Relaxed surfaces of Mg2ZnS3 (Cmc21)

Miller indices refer to the conventional cell with roughly a = 11.8 Å, b = 6.8 Å, c = 6.4 Å. A slab's termination, or an adsorbate's site, needn't be the most stable one. Unless it was free, the lattice is the bulk crystal's, which may come from another functional.

A (023) slab (48 Mg, 72 S and 24 Zn atoms), relaxed in r2SCAN+rVV10 with the first 54 atoms held:
144
Lattice="13.4343 0 0 -3.0101 21.2486 0 0 0 25.1361" pbc="T T F"
S 8.745 6.766 10.765
S 10.426 10.191 10.765
S 0.523 17.39 10.765
S 2.204 20.816 10.765
S 7.022 3.146 10.906
S -1.2 13.77 10.906
S 0.289 1.983 11.104
Mg 2.375 3.25 11.052
S 1.923 5.647 11.124
Mg 4.095 6.757 11.052
S 3.821 9.182 11.104
Zn 5.875 10.299 11.062
S 5.501 12.607 11.104
Mg 7.587 13.874 11.052
S 7.135 16.272 11.124
Mg 9.307 17.382 11.052
S 9.033 19.806 11.104
Zn -2.347 20.923 11.062
Zn 9.08 2.136 11.337
Zn 0.857 12.761 11.337
Mg 10.849 5.683 11.366
Mg -0.865 9.191 11.366
Mg 2.627 16.308 11.366
Mg 4.347 19.815 11.366
S 8.743 0.177 12.568
S 10.423 3.602 12.568
S 0.52 10.801 12.568
S 2.201 14.226 12.568
S 12.232 7.181 12.709
S 4.009 17.805 12.709
Mg 4.093 0.168 12.854
S 3.818 2.593 12.907
Zn 5.872 3.71 12.865
S 5.498 6.018 12.907
Mg 7.584 7.285 12.854
S 7.132 9.682 12.927
Mg 9.305 10.792 12.854
S 9.03 13.217 12.907
Zn 11.084 14.334 12.865
S 10.711 16.642 12.907
Mg -0.638 17.909 12.854
S -1.09 20.307 12.927
Zn 0.855 6.171 13.14
Zn 6.067 16.796 13.14
Mg 12.567 2.601 13.169
Mg 2.624 9.718 13.169
Mg 4.344 13.226 13.169
Mg 7.836 20.343 13.169
S 0.518 4.212 14.371
S 2.198 7.637 14.371
S 5.73 14.836 14.371
S 7.41 18.261 14.371
S 12.229 0.591 14.511
S 4.007 11.216 14.511
S 1.732 5.951 7.131
S 6.944 16.575 7.131
S 6.619 1.22 7.422
S 8.363 4.683 7.42
S 10.156 8.247 7.424
S -1.603 11.844 7.422
S 0.141 15.308 7.42
S 1.934 18.871 7.424
S 4.329 10.535 7.516
S 9.541 21.159 7.516
Zn 8.34 2.524 7.925
Mg 10.292 5.949 7.921
Mg 12.064 9.543 7.949
Zn 0.118 13.148 7.925
Mg 2.07 16.574 7.921
Mg 3.842 20.167 7.949
Zn 3.281 4.832 8.146
Zn 8.493 15.457 8.146
Mg 5.336 8.493 8.203
Mg 10.548 19.117 8.203
Mg 1.125 1.095 8.421
Mg 6.337 11.719 8.421
S 3.193 2.616 8.843
S 8.405 13.241 8.843
S 5.108 6.162 8.907
S 10.32 16.787 8.907
Zn 0.786 6.368 9.102
Mg 2.536 10.021 9.122
Zn 5.998 16.992 9.102
Mg 7.748 20.645 9.122
S 7.167 9.637 9.248
S -1.055 20.261 9.248
S 10.006 1.688 9.276
S 12.094 5.211 9.328
S 0.423 8.707 9.324
S 1.784 12.312 9.276
S 3.872 15.836 9.328
S 5.635 19.332 9.324
Mg 5.463 1.689 9.49
Mg 7.293 5.207 9.524
Zn 9.246 8.66 9.476
Mg 10.675 12.313 9.49
Mg -0.929 15.831 9.524
Zn 1.024 19.284 9.476
Mg 11.724 3.028 10.176
Mg 3.502 13.653 10.176
S 10.809 10.021 14.628
S 2.587 20.645 14.628
Mg 7.704 0.645 14.677
S 9.013 6.552 14.73
Zn 11.092 7.653 14.742
Mg -0.518 11.269 14.677
S 0.791 17.176 14.73
Zn 2.87 18.278 14.742
S 6.739 2.924 15.01
Mg 2.582 3.254 15.005
Mg 4.386 6.785 15.021
S -1.483 13.548 15.01
Mg 7.794 13.878 15.005
Mg 9.598 17.41 15.021
Zn 6.261 10.3 15.056
Zn -1.962 20.924 15.056
Mg 4.772 1.321 15.731
Mg 9.984 11.945 15.731
Mg 8.785 4.328 15.947
Mg 0.563 14.953 15.947
Zn 10.747 1.273 16.066
Mg 12.425 4.862 16.105
Mg 0.757 8.373 16.143
Zn 2.524 11.897 16.066
Mg 4.203 15.486 16.105
Mg 5.969 18.997 16.143
S 2.457 1.181 16.195
S 7.669 11.806 16.195
S 5.645 8.446 16.263
S -2.577 19.07 16.263
S 3.723 4.865 16.4
S 8.935 15.49 16.4
S 8.949 0.062 16.642
Mg 7.597 7.218 16.597
S 0.727 10.686 16.642
Mg -0.626 17.843 16.597
S 12.242 7.143 16.667
S 4.02 17.767 16.667
S 10.779 3.359 16.832
Zn 5.824 4.5 16.773
S 2.557 13.983 16.832
Zn 11.036 15.124 16.773
S 7.563 5.202 17.871
S -0.659 15.827 17.871
